Relaxed structures: amorphous Si95Zr5 oxynitride with 95% N

A learned potential made each cell by melting and quenching, and DFT then relaxed it at 0 K.

A cell of the glass, with its volume free (N54O3Si40Zr2), relaxed in r2SCAN+rVV10:
99
Lattice="10.2519 0 0 0 10.2519 0 0 0 10.2519" pbc="T T T"
Si 6.375 9.918 0.056
Si 1.014 5.38 0.406
N 1.091 7.138 0.4
N 4.077 2.41 0.815
Si 4.891 3.924 0.801
N 8.694 3.339 0.866
N 8.581 7.854 0.863
N 3.861 8.203 0.906
N 3.835 5.279 1.064
Si 7.679 4.685 1.191
Si 1.447 0.669 1.292
N 10.028 1.058 1.303
Si 2.296 7.88 1.545
N 6.236 4.013 1.847
N 6.123 9.729 1.763
Si 5.238 8.267 1.973
N 1.609 9.372 1.99
Si 9.088 2.25 2.11
N 1.188 4.969 2.054
N 6.334 6.928 2.128
N 8.682 5.512 2.318
Si 8.058 7.128 2.298
Si 3.68 2.26 2.475
Si 2.868 5.281 2.495
N 2.095 1.627 2.573
N 7.611 1.719 2.73
Si 6.396 0.507 3.078
Si 6.408 2.908 3.112
N 2.736 6.959 3.075
N 5.12 1.727 3.215
N 3.517 3.837 3.244
Si 10.05 4.884 3.166
N 10.01 3.115 3.387
O 0.061 8.137 3.585
Si 1.082 9.371 3.611
N 5.006 8.326 3.751
Si 0.975 1.995 3.889
Si 6.234 7.074 3.863
N 7.885 7.566 3.959
N 0.263 0.466 4.32
Si 3.5 7.903 4.436
N 6.858 0.243 4.706
N 6.961 3.357 4.691
N 10.05 5.864 4.729
N 2.4 9.244 4.709
Si 9.366 7.543 4.764
Si 3.154 3.598 4.899
N 5.687 5.882 4.88
O 2.277 4.967 5.034
N 2.09 2.203 5.244
Si 7.362 1.778 5.345
Si 5.95 4.38 5.638
Si 2.528 0.415 5.73
Si 9.872 0.173 5.923
N 4.468 3.502 5.913
Si 0.978 5.424 5.875
N 3.956 7.433 6.101
N 9.403 8.713 6.082
N 4.101 0.591 6.205
N 8.88 1.591 6.19
Zr 5.917 9.833 6.431
Si 5.596 6.681 6.494
N 6.717 7.911 6.738
N 6.344 1.795 6.862
Si 4.616 2.086 6.884
N 1.184 0.349 7.011
N 0.652 4.135 6.974
N 6.266 5.193 7.143
N 1.443 6.528 7.188
Si 8.217 8.526 7.393
Si 2.936 7.386 7.505
Si 7.947 1.627 7.737
Zr 1.403 2.412 7.78
N 7.686 10.114 7.756
N 3.488 2.225 8.185
Si 0.959 5.223 8.251
N 7.705 3.239 8.522
N 2.817 8.824 8.455
Si 6.574 4.536 8.679
N 4.123 6.809 8.654
N 8.784 7.514 8.669
Si 1.564 9.905 8.693
N 9.741 1.893 8.882
N 5.057 4.235 9.384
N 2.183 4.853 9.389
N 4.89 0.096 9.509
Si 9.104 3.435 9.485
N 10.034 4.907 9.493
Si 4.348 8.488 9.495
N 0.086 9.524 9.493
Si 3.801 5.419 9.577
Si 3.774 1.418 9.68
N 6.166 8.28 9.749
Si 7.509 7.224 9.829
N 2.129 0.832 9.916
Si 9.396 0.623 10.022
N 7.288 5.523 9.966
Si 9.898 7.949 10.007
O 7.78 0.502 10.226

A cell of the glass, with its volume free (N54O3Si40Zr2), relaxed in r2SCAN+rVV10:
99
Lattice="10.5237 0 0 0 10.5237 0 0 0 10.5237" pbc="T T T"
Si 6.068 8.524 0.006
Si 0.106 3.235 0.118
Si 3.037 8.013 0.128
N 5.418 3.951 0.16
N 4.006 1.585 0.344
Si 2.036 5.031 0.589
N 8.711 0.464 0.655
Si 8.052 2.072 0.761
Si 5.396 0.711 0.949
N 1.351 2.733 1.337
N 9.316 3.038 1.325
N 6.627 7.901 1.549
Si 2.919 1.983 1.652
Si 7.256 6.271 1.674
N 6.536 2.025 1.763
Si 5.577 3.649 1.832
N 3.065 8.192 1.93
N 5.144 10.063 2.169
N 2.327 5.264 2.263
N 9.968 8.968 2.321
Si 9.268 10.429 2.32
N 2.6 0.494 2.495
Si 10.511 2.668 2.512
N 6.561 4.875 2.469
N 4.091 3.061 2.557
N 8.73 6.356 2.588
Si 10.009 7.439 2.746
Si 3.605 9.643 2.745
Si 6.545 9.119 2.772
Si 2.585 6.872 2.939
N 10.411 1.083 3.096
N 7.664 10.421 3.115
Si 6.876 1.404 3.481
N 0.86 6.803 3.506
N 10.427 3.985 3.555
Zr 8.368 4.56 3.649
Si 1.157 5.063 3.597
Si 1.478 0.788 3.771
N 7.911 2.533 4.214
Si 4.083 2.638 4.229
N 6.334 8.183 4.186
N 5.359 1.428 4.334
N 3.706 6.514 4.324
N 3.84 9.206 4.398
N 2.414 2.115 4.574
Si 4.74 7.77 4.773
N 1.371 10.083 4.95
O 1.904 4.861 5.022
N 4.428 3.863 5.531
Si 3.37 5.283 5.558
N 7.875 4.732 5.687
Si 2.937 9.781 5.716
O 9.189 0.327 5.785
Si 6.736 8.506 5.839
Si 7.889 2.928 5.882
Si 5.456 0.945 6.001
Si 0.197 10.425 6.157
Si 2.396 1.938 6.333
N 6.528 10.175 6.271
N 3.741 0.746 6.439
N 5.402 7.589 6.397
N 8.313 8.462 6.521
N 6.441 2.292 6.653
N 2.722 8.575 6.846
N 0.937 1.21 6.861
Si 8.138 10.198 6.86
N 9.127 2.807 7.109
Si 5.387 3.565 7.056
Si 7.678 5.392 7.178
N 1.811 3.36 7.284
N 3.409 5.62 7.291
N 0.062 9.217 7.347
Si 9.691 7.73 7.355
Si 0.32 2.594 7.605
N 6.423 4.694 8.039
N 8.641 6.417 8.032
Zr 4.069 7.495 7.986
N 0.616 7.012 8.092
Si 1.508 8.583 8.07
N 4.287 3.066 8.221
Si 2.942 4.224 8.193
N 8.317 0.399 8.417
Si 8.698 2.077 8.619
N 10.321 2.37 9.228
N 2.402 8.968 9.419
N 7.57 8.455 9.6
Si 6.771 4.353 9.749
Si 0.566 6.432 9.716
Si 8.348 6.958 9.665
N 7.625 2.799 9.755
Si 4.209 3.023 9.916
N 2.859 4.066 9.933
Si 7.857 10.147 9.885
N 4.67 7.754 10.034
O 9.801 7.254 10.335
N 6.188 10.297 10.326
N 0.416 4.863 10.414
N 2.107 6.607 10.441
N 7.467 5.764 10.495

A cell of the glass, with its volume free (N54O3Si40Zr2), relaxed in r2SCAN+rVV10:
99
Lattice="10.2911 0 0 0 10.2911 0 0 0 10.2911" pbc="T T T"
N 8.286 7.709 0.08
N 0.497 8.833 0.199
Zr 7.181 3.217 0.285
N 9.407 3.404 0.425
Si 10.043 1.867 0.502
N 1.466 1.425 0.709
Zr 6.442 9.352 0.669
N 4.252 2.322 0.836
N 10.224 5.98 0.775
Si 7.225 6.531 0.873
Si 9.815 7.65 0.925
N 5.777 7.348 1.02
N 3.251 7.749 1.185
Si 4.377 6.43 1.273
N 6.786 1.211 1.412
Si 0.793 10.138 1.409
Si 2.599 2.516 1.563
N 9.576 0.716 1.731
N 4.652 10.068 1.686
N 2.006 4.192 1.849
Si 5.084 1.377 2.079
Si 0.639 5.286 2.141
N 7.533 3.657 2.237
Si 3.48 9.048 2.298
Si 8.039 0.52 2.49
N 7.784 6.421 2.557
N 9.894 8.064 2.619
N 7.478 9.205 2.608
N 1.828 9.468 2.592
N 4.35 5.744 2.898
N 2.941 1.911 3.067
Si 2.748 5.14 3.122
N 1.616 6.43 3.051
Si 8.193 4.895 3.187
Si 8.351 7.925 3.331
N 9.889 4.784 3.438
Si 1.137 8.072 3.385
N 5.456 2.197 3.602
Si 7.07 2.81 3.609
N 3.928 8.438 3.878
N 7.953 1.358 4.034
Si 4.666 6.913 4.235
Si 2.212 2.349 4.449
N 7.404 4.235 4.593
N 2.146 4.312 4.639
O 0.678 1.844 4.675
Si 0.378 4.81 4.964
Si 4.828 2.622 5.114
N 6.164 6.775 5.146
N 8.656 7.949 5.118
N 1.268 8.445 5.132
N 4.806 4.325 5.32
Si 3.03 8.377 5.401
N 3.496 6.681 5.539
Si 7.569 0.791 5.596
Si 6.326 5.074 5.579
N 3.328 2.15 5.783
Si 3.334 5.048 5.848
Si 7.138 7.934 6.034
N 6.646 9.655 6.035
Si 10.225 2.052 6.144
Si 10.191 7.773 6.068
N 10.005 3.755 6.156
N 0.311 6.096 6.153
N 6.06 1.854 6.274
N 3.886 9.43 6.526
N 8.903 1.028 6.611
Si 5.31 0.181 6.79
N 1.166 1.863 7.233
N 6.666 4.66 7.208
Si 2.594 2.776 7.281
N 2.937 4.5 7.367
Si 10.236 4.93 7.408
Si 6.497 2.999 7.672
N 7.315 7.337 7.686
N 9.919 8.343 7.764
Si 3.621 9.604 8.226
N 4.808 0.552 8.443
Si 8.569 0.951 8.387
Si 7.377 5.697 8.372
N 9.019 5.336 8.5
N 7.682 2.366 8.644
N 2.028 7.151 8.709
Si 8.356 8.363 8.67
N 2.025 9.875 8.651
Si 1.393 1.203 8.822
O 5.315 3.137 8.824
N 0.966 4.566 8.838
Si 2.455 5.382 8.817
N 2.806 2.248 8.877
Si 0.978 8.527 8.85
N 7.717 9.884 8.991
O 4.354 8.417 9.082
N 10.023 1.116 9.253
Si 4.338 1.972 9.425
Si 3.286 7.436 9.828
Si 9.908 4.777 9.869
N 6.985 5.258 10.043
N 3.705 5.744 10.02

A cell of the glass, with its volume free (N54O3Si40Zr2), relaxed in r2SCAN+rVV10:
99
Lattice="10.3339 0 0 0 10.3339 0 0 0 10.3339" pbc="T T T"
Si 3.901 0.338 0.125
N 5.804 3.062 0.347
Zr 8.857 5.136 0.284
N 8.89 8.301 0.546
N 8.623 3.098 0.583
Si 4.278 3.836 0.595
N 6.344 9.511 0.591
N 4.492 5.431 0.792
Si 10.159 9.336 0.812
N 0.941 3.305 0.884
Si 7.409 8.315 1.193
N 6.531 6.84 1.286
Si 9.946 2.354 1.407
N 9.88 0.607 1.515
Si 7.18 2.829 1.461
N 4.499 0.567 1.682
N 1.048 8.47 1.701
N 3.35 3.121 1.796
N 2.079 5.63 1.881
N 9.602 5.952 2.103
Si 1.911 3.961 2.215
Si 3.723 6.119 2.211
Si 6.118 10.316 2.199
N 7.282 1.293 2.26
Si 0.829 6.815 2.312
N 7.153 4.168 2.595
N 4.19 7.794 2.558
Si 3.958 1.778 2.755
Si 8.871 0.943 2.932
Si 5.837 7.077 2.917
N 7.042 8.797 2.874
Zr 2.602 9.066 3.05
N 9.643 2.473 3.188
Si 8.307 5.396 3.166
N 4.821 5.553 3.408
O 5.024 2.705 3.612
N 2.779 1.03 3.707
Si 5.759 4.151 3.691
O 5.493 0.254 3.776
N 1.652 7.251 3.776
N 1.596 3.636 3.93
N 7.142 6.491 4.03
N 9.069 10.202 4.227
Si 8.037 8.739 4.365
Si 10.253 3.471 4.511
N 9.25 4.859 4.476
Si 2.175 2.18 4.758
N 9.362 7.724 4.817
Si 0.747 7.773 5.036
Si 5.824 0.119 5.318
N 6.3 4.198 5.349
N 1.424 9.311 5.373
Si 10.297 0.045 5.451
N 0.694 1.599 5.528
Si 6.602 5.875 5.598
Si 9.339 6.161 5.59
N 6.877 9.066 5.612
N 4.433 9.635 5.98
N 6.71 1.338 6.156
N 0.62 6.538 6.228
N 0.301 3.945 6.321
N 5.316 6.782 6.273
N 2.877 2.488 6.387
Si 1.457 5.135 6.418
Si 6.71 3.032 6.541
Si 2.82 9.389 6.529
N 7.987 5.97 6.597
Si 5.643 8.457 6.607
N 9.474 10.304 6.938
N 3.053 5.063 6.969
Si 1.495 1.701 7.128
Si 8.102 1.015 7.225
N 8.313 2.775 7.339
Si 4 6.448 7.33
N 3.094 7.927 7.423
Si 3.718 3.526 7.456
N 2.128 0.185 7.627
N 5.424 3.305 7.708
Si 9.787 3.626 7.815
Si 8.335 6.278 8.216
O 8.856 7.834 8.16
N 5.676 8.77 8.301
N 0.758 2.55 8.478
Si 9.227 9.394 8.453
N 7.843 0.143 8.699
N 9.626 5.118 8.679
Si 4.113 8.199 8.854
N 4.527 6.557 8.967
N 5.062 0.83 9.244
Si 5.236 2.466 9.19
N 3.462 3.27 9.29
Si 1.858 10.042 9.251
Si 6.342 9.985 9.303
N 7.204 5.793 9.379
N 0.277 9.581 9.463
Si 1.821 2.591 9.874
N 3.251 9.161 9.908
Si 5.751 6.176 10.198
N 2.326 1.03 10.263

A cell of the glass, with its volume free (N54O3Si40Zr2), relaxed in r2SCAN+rVV10:
99
Lattice="10.3459 0 0 0 10.3459 0 0 0 10.3459" pbc="T T T"
Si 8.272 0.16 0.052
N 6.233 7.672 0.086
Si 1.549 3.665 0.282
N 10.301 4.443 0.287
N 0.913 2.123 0.508
Si 0.424 8.965 0.479
N 7.183 4.947 0.683
Si 4.609 7.541 0.681
N 4.678 4.021 0.785
N 8.586 1.699 0.854
N 0.151 7.337 0.924
Si 9.821 2.89 1.108
N 4.161 9.114 1.088
Si 1.473 0.679 1.195
O 8.163 9.332 1.204
N 5.936 1.723 1.302
Si 3.703 5.297 1.252
N 2.39 4.21 1.758
N 0.193 10.05 1.829
Si 7.378 1.732 2.146
Zr 4.202 2.422 2.102
N 4.437 6.607 2.101
N 2.828 0.839 2.167
Si 7.428 4.825 2.411
Si 10.044 6.929 2.561
Si 3.71 9.747 2.564
Si 9.021 9.678 2.582
N 10.248 3.31 2.77
N 8.54 6.078 2.788
N 7.689 3.164 3.032
Si 1.23 4.438 3.06
N 7.742 0.378 3.212
N 1.016 6.12 3.229
Si 5.281 6.724 3.536
N 9.33 8.28 3.507
N 6.258 5.274 3.576
N 4.939 0.108 3.694
N 6.437 8.03 3.693
N 3.011 8.835 3.891
Si 7.999 7.239 3.977
Si 6.495 9.781 4.01
Si 9.102 3.07 4.065
N 4.318 3.202 4.111
N 1.704 3.975 4.66
Si 5.123 4.576 4.66
N 4.176 6.032 4.688
Zr 2.343 6.98 4.755
Si 3.61 10.175 4.83
N 2.515 1.134 4.999
Si 2.94 2.783 5.032
N 9.157 4.457 5.097
N 9.314 1.776 5.246
N 7.164 9.724 5.641
N 7.827 6.83 5.715
Si 0.441 4.618 5.763
N 0.737 6.216 6.047
Si 7.888 5.131 6.059
Si 8.029 0.879 6.157
N 5.993 4.576 6.268
Si 6.874 8.148 6.45
O 6.832 1.974 6.475
N 3.989 10.102 6.503
Si 2.79 0.995 6.749
Si 10.334 1.928 6.742
N 3.345 2.641 6.786
N 5.28 7.479 6.77
N 2.481 7.929 6.826
N 0.732 3.487 7.054
Si 1.016 7.267 7.308
Si 3.97 8.557 7.255
N 1.219 0.776 7.418
Si 6.699 3.276 7.443
Si 5.108 5.803 7.352
N 9.098 0.894 7.525
O 8.072 4.23 7.455
N 3.446 5.321 7.509
N 10.134 8.471 7.452
Si 2.471 3.77 7.644
Si 10.313 10.108 7.984
N 7.324 8.461 8.06
Si 8.884 8.147 8.578
N 5.993 5.515 8.84
N 1.094 6.443 8.844
N 4.406 8.903 8.888
N 6.181 2.85 9.018
Si 2.674 5.78 9.001
Si 6.133 8.921 9.238
N 2.421 4.069 9.302
N 8.743 6.646 9.363
N 6.744 0.137 9.619
N 9.565 9.583 9.56
N 4.002 1.17 9.778
Si 5.643 1.44 9.935
Si 7.136 6.306 9.925
Si 5.928 4.214 10.032
Si 10.233 6.076 10.047
Si 3.533 9.937 10.017
N 3.48 6.439 10.293
N 1.815 9.794 10.25

A cell of the glass, with its volume free (N56O2Si40Zr3), relaxed in r2SCAN+rVV10:
101
Lattice="10.3409 0 0 0 10.3409 0 0 0 10.3409" pbc="T T T"
Si 5.546 5.51 0.038
Si 1.522 8.424 0.17
N 1.465 6.687 0.336
N 3.216 8.925 0.26
Si 5.055 2.6 0.465
O 7.518 0.383 0.561
N 3.344 2.707 0.63
Si 10.192 3.181 0.569
Si 7.738 7.45 0.737
N 8.674 4.272 0.804
N 0.74 9.53 1.166
N 5.388 10.229 1.307
Si 3.867 9.653 1.682
N 0.71 2.374 1.799
N 6.158 2.414 1.796
N 5.717 5.005 1.757
N 9.013 6.765 1.818
Si 2.438 2.087 1.901
Si 7.037 3.88 1.916
Si 1.608 6.192 1.982
Si 6.77 0.82 2.131
Si 9.191 5.181 2.243
N 6.888 7.995 2.162
N 2.976 0.584 2.342
N 0.506 4.963 2.528
N 3.171 5.975 2.715
Si 0.608 9.105 2.78
N 8.457 1.542 2.972
N 1.341 7.578 2.979
N 9.263 9.199 3.013
Si 4.659 5.211 3.103
Si 8.406 7.744 3.053
Si 0.89 3.425 3.165
N 2.522 3.072 3.297
N 8.102 4.217 3.25
N 3.843 8.869 3.414
N 6.69 0.087 3.846
Si 2.881 7.372 3.765
Si 8.491 0.091 3.855
Si 2.974 0.083 3.966
Zr 5.986 8.195 4.039
Si 8.65 2.801 4.118
N 1.326 9.96 4.138
N 5.229 6.342 4.245
N 4.808 3.93 4.45
N 10.285 3.11 4.536
N 7.995 7.381 4.625
Si 3.339 3.024 4.75
N 3.746 1.271 4.99
N 9.277 0.02 5.371
N 2.665 7.108 5.442
Si 5.446 5.222 5.523
Zr 5.766 1.243 5.556
Si 0.503 9.718 5.599
N 7.908 2.364 5.731
N 2.26 3.935 5.821
N 10.08 5.611 5.925
Si 0.484 3.923 5.971
Si 8.375 6.45 5.983
N 7.129 5.175 6.058
Si 1.133 6.622 6.288
N 5.423 8.172 6.275
N 0.576 8.214 6.478
Si 8.392 0.758 6.58
Si 3.969 7.311 6.62
N 1.475 0.137 6.808
Si 7.258 3.661 6.806
N 4.387 5.612 6.844
N 6.882 0.031 6.882
N 5.727 2.924 6.944
Si 2.994 4.668 7.247
N 0.204 2.929 7.341
Si 6.63 8.723 7.331
N 8.105 7.68 7.382
Si 1.64 8.963 7.669
Si 0.841 1.351 7.771
N 1.755 5.78 7.77
N 3.218 8.267 7.919
N 9.346 0.861 7.97
N 3.335 3.363 8.307
N 8.106 3.845 8.295
Si 9.226 2.57 8.466
Si 5.016 2.916 8.455
Si 9.264 7.75 8.734
N 0.581 8.704 9.019
O 5.753 9.052 9.022
N 9.661 6.087 9.059
N 1.541 1.328 9.278
Si 0.975 5.65 9.345
N 5.322 1.48 9.437
Si 4.129 8.074 9.404
Si 8.332 5.091 9.533
Si 2.298 2.818 9.569
N 5.555 3.904 9.77
N 4.44 6.557 9.828
N 1.04 4.038 9.95
N 8.485 8.555 10.007
Si 6.023 0.075 10.078
N 9.302 2.108 10.055
N 7.13 6.159 10.071
Zr 9.663 0.053 10.229
